Relaxed crystal structures

Hg4CdSe4S (I-4m2), relaxed in r2SCAN+rVV10:
{"group": "I-4m2", "cell": {"a": 4.307, "c": 30.381}, "sites": [["Hg", "4e", 0, 0, 0.2039], ["Hg", "4e", 0, 0, 0.3984], ["Cd", "2a", 0, 0, 0], ["S", "2c", 0, 0.5, 0.25], ["Se", "4f", 0, 0.5, 0.0502], ["Se", "4f", 0, 0.5, 0.6527]]}

Hg4CdS5 (I-4m2), relaxed in r2SCAN+rVV10:
{"group": "I-4m2", "cell": {"a": 4.165, "c": 29.387}, "sites": [["Hg", "4e", 0, 0, 0.1998], ["Hg", "4e", 0, 0, 0.4006], ["Cd", "2a", 0, 0, 0], ["S", "2c", 0, 0.5, 0.25], ["S", "4f", 0, 0.5, 0.049], ["S", "4f", 0, 0.5, 0.6496]]}

Hg4CdTe5 (I-4m2), relaxed in r2SCAN+rVV10:
{"group": "I-4m2", "cell": {"a": 4.616, "c": 32.596}, "sites": [["Hg", "4e", 0, 0, 0.2], ["Hg", "4e", 0, 0, 0.4], ["Cd", "2a", 0, 0, 0], ["Te", "2c", 0, 0.5, 0.25], ["Te", "4f", 0, 0.5, 0.0498], ["Te", "4f", 0, 0.5, 0.65]]}
